Relaxed structures from a DFT study of randomly placed Ta vacancies in TaN (Fm-3m); 12.0 per 100 lattice sites, or 24% of the Ta sites

They can include metastable forms, forms that only their symmetry keeps from distorting, and reference structures, such as a clean host or a free molecule. Many lattices were held, and may come from another functional. Learned potentials proposed many of the starting structures, and made any amorphous part.

A periodic cell (104 N and 79 Ta atoms), relaxed in PBEsol with the lattice free:
183
Lattice="10.7479 6.4796 -0.0248 -6.4281 8.6298 -6.511 -4.3111 6.4583 10.8586" pbc="T T T"
Ta -0.174 13.145 -4.589
N 4.364 15.121 -4.577
N -0.031 10.841 -4.466
N -2.15 8.613 -4.42
N 2.031 12.965 -4.371
Ta -4.379 8.538 -4.343
N -4.258 10.747 -4.313
Ta 2.156 10.776 -4.275
N -2.177 12.848 -4.276
Ta 2.316 15.064 -4.295
N -4.24 6.471 -4.208
Ta -2.141 10.729 -4.17
Ta -0.024 8.685 -4.053
N 2.082 6.444 -2.373
N -0.014 13 -2.354
N -4.307 8.638 -2.319
Ta 4.269 10.817 -2.285
N -4.126 12.744 -2.32
Ta -0.05 6.442 -2.209
N -2.231 6.477 -2.181
N 4.468 8.825 -2.168
N -2.132 10.773 -2.165
N 2.162 10.847 -2.176
N 6.469 10.864 -2.214
Ta 2.037 13.013 -2.218
N 2.33 15.072 -2.219
Ta 2.089 17.185 -2.188
Ta -2.088 4.276 -2.142
N 0.19 4.31 -2.137
Ta -4.394 6.716 -2.096
Ta 6.406 8.315 -2.075
N 0.11 8.579 -2.128
N -6.441 10.747 -2.147
Ta -4.31 10.731 -2.093
N 4.291 12.892 -2.066
Ta -2.081 13.05 -2.088
Ta 0.053 15.1 -2.134
Ta 2.994 5.059 -1.255
Ta 3.009 7.893 -1.333
N 3.858 6.505 -0.425
Ta 2.257 2.109 -0.29
Ta 2.104 15.09 -0.15
N 6.358 4.339 -0.069
Ta -0.052 4.449 -0.074
Ta -2.196 6.504 -0.08
Ta -0.008 8.485 -0.147
Ta 8.678 8.486 -0.127
Ta -2.103 10.72 -0.14
Ta -6.298 10.795 -0.124
Ta 6.422 10.813 -0.065
Ta 2.05 10.873 -0.08
N -2.149 12.913 -0.051
N 0.088 2.117 0.009
N -0.01 6.458 -0.036
N -4.297 6.58 0.009
N 6.556 8.639 -0.018
N -4.263 10.75 0.02
N -0.007 10.684 0.04
N 4.295 10.889 -0.039
N 2.144 12.999 -0.036
Ta 4.383 13.094 0.006
Ta -2.25 15.038 -0.008
N -4.284 15.139 0.021
N -0.053 15.166 -0.031
N 2.15 17.258 0.023
Ta -0.065 17.398 0.03
N -2.177 4.262 0.1
N 8.789 6.454 0.063
N -2.07 8.62 0.084
N -6.508 12.885 0.052
N 4.198 15.176 0.115
N 2.041 4.125 0.21
N 2.067 8.779 0.15
N -8.465 12.826 1.994
Ta -2.155 12.9 1.967
N -0.07 12.978 1.977
N 0.001 4.209 2.062
Ta -4.35 6.369 2.147
N -2.174 6.423 2.124
N -4.249 8.558 2.107
Ta 6.33 8.615 2.069
N 0.026 8.675 2.144
N 8.63 8.65 2.119
N -2.126 10.68 2.094
N 2.173 10.715 2.085
N 6.49 10.725 2.139
N -6.501 10.754 2.076
Ta 2 12.916 2.134
N 4.175 13.044 2.119
N -6.388 15 2.107
N -2.156 15.085 2.142
Ta -0.069 15.066 2.052
N 0.039 17.2 2.138
N 2.159 6.463 2.197
N 6.519 6.498 2.192
Ta 2.24 8.299 2.198
Ta -2.186 8.456 2.218
N 4.288 8.683 2.158
Ta -4.29 10.773 2.198
Ta 4.335 10.846 2.164
Ta 0.03 10.879 2.171
Ta -6.468 12.894 2.188
N -4.27 12.992 2.157
N 2.147 15.126 2.176
Ta -4.266 15.211 2.173
Ta 4.454 15.151 2.222
Ta 2.108 4.579 2.297
Ta 2.087 17.402 2.267
Ta 0.065 2.109 2.352
Ta -2.044 4.407 2.452
Ta -6.454 15.042 4.146
Ta -2.197 19.429 4.123
Ta 0.133 21.271 4.061
Ta -0.006 8.302 4.233
Ta 2.035 10.881 4.197
Ta 4.348 12.834 4.231
N -2.121 13.076 4.182
Ta -4.403 17.262 4.162
N -0.055 19.378 4.209
Ta 4.344 8.529 4.316
Ta -4.202 8.628 4.309
N 2.129 8.717 4.316
N 6.423 8.657 4.298
N 4.211 10.735 4.346
Ta -6.448 10.894 4.269
Ta -2.163 10.883 4.288
Ta -4.28 12.855 4.32
Ta 0.037 12.967 4.252
N 2.203 13.018 4.294
N -0.039 15.138 4.276
Ta -2.161 15.262 4.307
N -2.225 17.353 4.332
Ta -0.056 17.385 4.283
N -2.124 4.205 4.353
N 4.305 6.498 4.366
N -4.404 6.584 4.362
N -2.098 8.668 4.378
N -0.072 10.707 4.378
N -6.479 12.97 4.369
N -4.32 15.06 4.424
N 4.262 15.127 4.431
N -8.545 15.16 4.416
N -6.475 17.156 4.412
N 2.132 17.336 4.357
N -0.001 6.498 4.511
N -4.298 10.744 4.476
Ta 2.034 15.132 4.461
Ta -2.248 4.371 6.392
N -2.152 10.766 6.438
N 2.151 10.855 6.418
N -0.02 12.89 6.426
N 4.285 12.953 6.406
Ta -2.031 13.094 6.384
Ta 0.084 6.304 6.458
N -2.155 6.427 6.505
N 0.012 8.545 6.45
N -4.231 8.58 6.518
N 4.256 8.628 6.522
N -6.509 10.806 6.481
N 6.403 10.821 6.534
N -4.209 12.978 6.465
Ta 2.009 13.018 6.474
N -2.211 15.162 6.465
N -0.082 17.319 6.472
Ta 1.958 17.312 6.472
Ta 2.122 8.653 6.574
Ta -0.013 10.702 6.596
Ta -6.407 13.001 6.588
N 2.144 15.123 6.597
Ta -4.266 6.377 6.662
Ta -2.055 8.476 6.655
Ta -4.291 10.752 6.687
Ta 4.306 10.802 6.73
Ta 4.347 15.117 6.66
N -4.264 6.519 8.641
N 2.102 8.649 8.629
N -2.178 8.658 8.643
N 0.04 10.686 8.554
N 2.062 12.89 8.555
Ta -4.365 8.604 8.695
Ta 2.115 10.803 8.681
N 4.249 10.825 8.68
N 4.217 14.959 8.705

A periodic cell (104 N and 79 Ta atoms), relaxed in PBEsol with the lattice free:
183
Lattice="-10.8604 -0.0122 -6.4658 -4.3205 8.6495 8.5977 4.339 8.6574 -8.5963" pbc="T T T"
N -6.647 8.722 -12.723
Ta -8.604 6.461 -10.838
Ta -6.214 8.654 -10.777
N -6.458 6.547 -10.655
N -4.294 8.615 -10.706
N -8.616 8.675 -10.696
N 0.001 8.683 -10.729
N -6.573 10.751 -10.737
Ta -4.25 6.467 -10.624
Ta -2.349 8.742 -10.517
Ta -8.746 4.313 -8.757
N -4.434 6.398 -8.674
N -8.721 10.822 -8.651
N -8.728 6.456 -8.623
N -6.625 8.587 -8.573
N -2.136 8.673 -8.586
N 2.169 8.667 -8.611
N -6.53 12.95 -8.639
Ta -8.639 13.112 -8.591
N -6.578 4.353 -8.524
Ta -6.249 6.458 -8.481
Ta -8.824 8.607 -8.538
Ta -0.104 8.672 -8.508
Ta -6.51 10.713 -8.524
N -4.507 10.929 -8.513
Ta -2.024 12.659 -6.653
N -6.488 2.105 -6.482
N -8.757 4.34 -6.526
Ta -2.512 4.546 -6.535
Ta -0.153 6.495 -6.485
N 2.149 6.46 -6.504
N -4.343 8.63 -6.453
Ta -2.368 8.626 -6.47
N -0.075 8.67 -6.506
Ta -8.62 10.712 -6.452
Ta -4.423 10.726 -6.472
N -6.525 10.909 -6.481
N -8.703 12.868 -6.485
Ta -8.72 2.222 -6.396
N -4.422 4.232 -6.441
N -6.599 6.477 -6.397
N -2.119 6.484 -6.44
N -8.676 8.525 -6.434
Ta 2.237 8.566 -6.426
Ta -6.291 8.677 -6.404
N -2.245 10.726 -6.437
N 2.219 10.744 -6.435
N -10.785 10.846 -6.356
N -4.172 12.982 -6.448
N -6.459 15.159 -6.431
Ta -6.469 4.287 -6.332
Ta -10.918 4.404 -6.207
Ta -8.751 6.379 -6.234
Ta 0.023 8.561 -4.481
N -2.15 12.999 -4.464
Ta -8.654 13.07 -4.469
N -2.012 4.21 -4.362
Ta -6.481 10.768 -4.415
Ta 2.088 10.887 -4.447
Ta -6.561 15.173 -4.418
Ta -10.645 2.086 -4.34
N -8.665 2.135 -4.301
N -4.398 2.052 -4.307
Ta -6.719 2.199 -4.308
N -10.854 4.237 -4.305
N -6.532 4.291 -4.274
Ta 0.102 4.362 -4.345
Ta -6.313 6.412 -4.294
N -8.644 6.537 -4.277
N 0.042 6.468 -4.334
N -10.893 8.638 -4.316
N -6.599 8.619 -4.278
Ta -8.876 8.7 -4.334
N -2.11 8.698 -4.34
N -0.034 10.787 -4.307
N -4.337 10.88 -4.299
N -10.774 12.985 -4.339
N -4.345 15.121 -4.329
Ta -2.165 10.813 -4.24
N -8.662 10.871 -4.249
N -6.515 12.98 -4.24
Ta -4.368 13.048 -4.223
Ta 0.096 12.976 -4.227
N -4.466 6.444 -4.105
Ta -10.86 10.814 -4.109
N -8.513 14.989 -4.148
Ta -10.849 4.222 -2.325
Ta -8.877 6.525 -2.273
Ta -2.254 8.622 -2.262
N -0.122 8.597 -2.279
N -6.456 2.154 -2.181
Ta 0.11 2.208 -2.169
Ta -4.33 2.313 -2.165
Ta -6.554 4.224 -2.169
Ta -2.332 4.362 -2.2
Ta -12.896 6.394 -2.242
Ta -4.257 6.413 -2.199
N -6.55 6.507 -2.165
N -2.191 6.464 -2.19
Ta -0.145 6.501 -2.169
N -4.313 8.613 -2.205
N -8.656 8.665 -2.184
N -6.474 10.884 -2.185
N -2.183 10.895 -2.19
N -12.949 12.85 -2.197
N -8.684 12.92 -2.195
N 0.076 12.885 -2.176
N -2.109 2.183 -2.135
N -4.412 4.333 -2.121
N -8.681 4.439 -2.111
N -0.081 4.373 -2.142
N -10.857 6.384 -2.109
Ta -6.419 8.725 -2.096
Ta -0.045 10.725 -2.104
N -10.74 10.845 -2.13
Ta -4.333 10.784 -2.126
Ta -10.849 13.04 -2.102
N -4.305 12.964 -2.137
Ta -4.413 15.101 -2.131
N -6.496 15.171 -2.134
N -2.234 15.205 -2.142
Ta -8.574 10.781 -1.967
Ta -6.53 13.024 -1.912
N -4.142 2.009 -0.156
N -2.027 4.182 -0.194
N -8.723 6.406 -0.086
N -12.949 6.484 -0.06
N 0.051 6.505 -0.104
Ta -13.107 8.537 -0.11
Ta -0.08 8.637 -0.053
Ta -2.084 10.835 -0.14
Ta -10.944 10.871 -0.103
Ta -4.312 12.997 -0.069
Ta 0.047 13.13 -0.145
N -0.063 15.007 -0.068
Ta -1.922 15.227 -0.118
N -0.004 2.208 0.006
Ta -8.783 4.223 -0.045
N -6.638 4.371 -0.034
Ta -6.615 6.52 -0.008
N -4.519 6.624 -0.041
Ta -8.666 8.578 -0.027
N -2.21 8.639 0.008
N -6.476 8.773 -0.028
Ta -4.312 8.782 -0.016
N -8.78 10.735 0.02
N -13.005 10.8 -0.047
N -4.282 10.901 0.026
N -4.217 15.156 -0.002
Ta -10.791 6.538 0.137
N -10.825 8.668 0.069
N -6.386 13.026 0.074
N -2.105 13.024 0.057
Ta -2.2 2.22 0.166
Ta -4.163 6.304 1.933
N -12.941 8.819 1.953
Ta -6.488 8.761 2.006
Ta -8.632 6.465 2.07
N -6.422 6.502 2.135
N -4.307 8.592 2.124
Ta -8.559 10.816 2.121
N -2.157 10.85 2.077
N -6.488 10.966 2.073
N -4.267 12.989 2.11
N -4.438 4.409 2.239
N -2.268 6.625 2.197
Ta -11.082 8.623 2.236
N -8.716 8.628 2.174
Ta -2.011 8.668 2.225
Ta -4.432 10.807 2.183
Ta -2.009 13.02 2.232
N -2.122 4.303 4.201
N -4.335 6.478 4.173
N -6.452 8.634 4.195
Ta -4.336 8.648 4.302
N -2.21 8.575 4.263
Ta -6.557 10.822 4.279
N -4.316 10.815 4.304
Ta -6.495 6.485 4.415
Ta -8.559 8.548 4.37
N -10.735 8.653 4.358
Ta -6.299 8.672 6.392
N -4.27 8.66 6.439

A periodic cell (104 N and 79 Ta atoms), relaxed in PBEsol with the lattice free:
183
Lattice="0.0067 -8.6639 8.6027 -4.3086 8.6599 8.5953 -12.9015 -2.1535 -2.1481" pbc="T T T"
N -8.693 -2.027 -0.113
N -12.843 -2.158 -0.025
Ta -10.628 -2.118 0.026
N -10.717 -0.012 -0.002
Ta -6.739 -4.206 1.952
Ta -4.311 -2.241 2.047
N -2.159 -2.133 2.05
Ta -10.62 -4.355 2.121
Ta -12.979 -2.214 2.12
N -8.515 0.036 2.071
Ta -6.516 0.075 2.06
Ta -2.135 0.125 2.137
N -10.806 2.116 2.148
N -8.644 -4.261 2.225
N -10.79 -2.119 2.16
N -4.284 -0.1 2.191
N -12.914 -0.032 2.156
Ta -10.398 0.033 2.158
Ta -12.996 2.135 2.167
N -12.796 -4.331 2.319
Ta -0.055 -2.15 2.288
N -6.382 -2.135 2.285
N -12.888 -6.49 4.241
N -8.623 -6.54 4.214
N -6.482 -4.249 4.228
Ta -2.043 -2.219 4.22
N -6.429 0 4.217
Ta -6.545 2.108 4.241
N -2.247 -4.371 4.291
N -10.742 -4.275 4.309
N -12.784 -2.144 4.276
N -4.27 -2.134 4.299
Ta -10.57 -1.966 4.301
N -2.251 -0.081 4.295
N -15.026 0.012 4.314
N -10.712 0.025 4.278
Ta -14.97 2.141 4.292
Ta -10.7 2.077 4.297
Ta -2.264 2.118 4.314
N -12.832 2.181 4.322
N -4.36 2.172 4.325
Ta -4.22 4.228 4.291
N -2.168 4.307 4.28
Ta -12.849 -8.687 4.442
Ta -10.708 -6.47 4.421
Ta -6.53 -6.39 4.355
Ta -8.581 -4.377 4.389
N -8.601 -2.19 4.357
Ta -6.551 -2.037 4.415
N -8.607 2.286 4.394
Ta -12.909 -4.341 4.543
Ta -4.425 -4.343 4.479
Ta -12.845 0.037 4.547
Ta -4.346 0.143 4.47
N -10.754 -2.284 6.344
N -8.636 -8.62 6.395
Ta -8.583 -6.529 6.408
N -6.456 -6.55 6.421
N -4.145 -4.185 6.364
N -2.177 -2.122 6.408
Ta -8.617 1.753 6.441
N -6.554 2.158 6.395
N -10.648 2.306 6.426
Ta -6.347 4.208 6.439
Ta -14.831 4.286 6.449
N -8.554 4.32 6.41
N -12.864 4.377 6.448
Ta -10.857 4.438 6.399
N -15.061 6.423 6.438
N -12.948 -8.672 6.457
N -10.731 -6.475 6.488
N -2.064 -6.321 6.454
N -8.62 -4.353 6.492
Ta -10.816 -4.335 6.515
Ta -12.991 -2.18 6.456
N -6.498 -2.161 6.519
N -15.058 -2.065 6.453
Ta -8.584 -2.13 6.538
N -12.919 -0.039 6.515
N -4.246 -0.03 6.485
Ta -2.1 0.035 6.479
N -15.061 2.199 6.47
N -4.265 4.42 6.472
Ta -8.614 6.494 6.495
N -12.954 -4.321 6.555
Ta -4.435 -2.162 6.574
N -8.677 -0.134 6.571
Ta -15.132 0.072 6.567
Ta -2.122 -4.234 6.761
Ta -12.869 -8.664 8.415
Ta -4.292 -8.706 8.512
Ta -8.499 -8.643 8.521
N -6.403 -8.626 8.549
N -2.178 -8.641 8.534
Ta -2.418 -6.525 8.526
Ta -6.376 -6.331 8.533
Ta -10.968 2.134 8.478
Ta -6.346 2.105 8.517
N -8.607 2.15 8.52
N -6.482 4.327 8.525
Ta -6.512 6.558 8.467
Ta -10.714 -6.563 8.562
N -4.352 -6.62 8.556
N -12.876 -6.52 8.627
N -8.579 -6.467 8.592
N -15.008 -4.482 8.611
N -10.818 -4.377 8.636
N -2.166 -4.438 8.642
Ta -8.619 -4.261 8.633
N -6.427 -4.297 8.621
Ta -13.003 -4.166 8.581
Ta -6.476 -2.259 8.608
N -12.936 -2.219 8.581
N -4.329 -2.061 8.626
Ta -12.853 -0.267 8.601
N -14.982 0.116 8.597
Ta -4.229 0.072 8.612
N -12.886 2.04 8.571
N -4.29 2.15 8.604
Ta -14.782 2.244 8.606
N -10.714 4.247 8.55
Ta -4.347 4.194 8.642
N -15.049 4.372 8.589
Ta -8.622 4.437 8.586
N -4.278 6.438 8.62
N -8.777 6.506 8.589
N -8.647 -2.193 8.697
Ta -8.655 -0.204 8.689
N -6.489 -0.022 8.653
N -10.767 0.118 8.78
Ta -4.012 -2.15 10.646
Ta -14.949 -0.018 10.631
Ta -8.626 2.284 10.641
N -6.422 -6.5 10.694
N -2.185 -6.488 10.725
Ta -2.13 -4.423 10.654
N -8.58 -4.32 10.726
Ta -10.687 -4.072 10.735
N -6.37 -2.189 10.749
N -12.903 -0.104 10.738
N -4.38 -0.071 10.731
N -6.429 2.11 10.746
N -10.745 2.327 10.721
Ta -6.472 4.254 10.654
N -4.249 4.353 10.697
N -12.762 -4.508 10.751
Ta -6.45 -4.441 10.765
N -4.287 -4.202 10.835
N -10.761 -2.2 10.779
Ta -10.855 -0.35 10.815
Ta -6.529 0.016 10.834
N -8.714 0.085 10.793
N -15.097 2.154 10.751
N -8.737 4.339 10.785
N -15.225 -1.979 10.867
N -15.046 -4.327 12.846
Ta -12.913 -4.192 12.836
Ta -8.606 -4.205 12.759
Ta -15.043 -2.179 12.838
Ta -6.479 -2.024 12.824
Ta -4.342 0.02 12.779
N -8.641 2.189 12.83
Ta -4.374 4.385 12.768
N -10.736 -4.349 12.854
N -6.417 -4.272 12.931
N -12.922 -2.168 12.884
N -8.601 -2.151 12.949
N -4.31 -2.177 12.862
Ta -12.954 -0.086 12.856
N -15.059 0.013 12.884
Ta -8.55 -0.049 12.94
N -10.764 0.11 12.901
Ta -6.486 2.071 12.938
N -4.319 2.217 12.947
N -6.439 0.022 13.091
N -10.708 -2.163 15.026
N -6.421 -2.233 14.967
Ta -4.247 -2.012 15.022
N -8.631 -0.057 15.011
N -4.339 0.071 15.02
Ta -12.77 -2.096 15.05
Ta -10.756 -0.103 15.068
Ta -4.356 -0.016 17.162
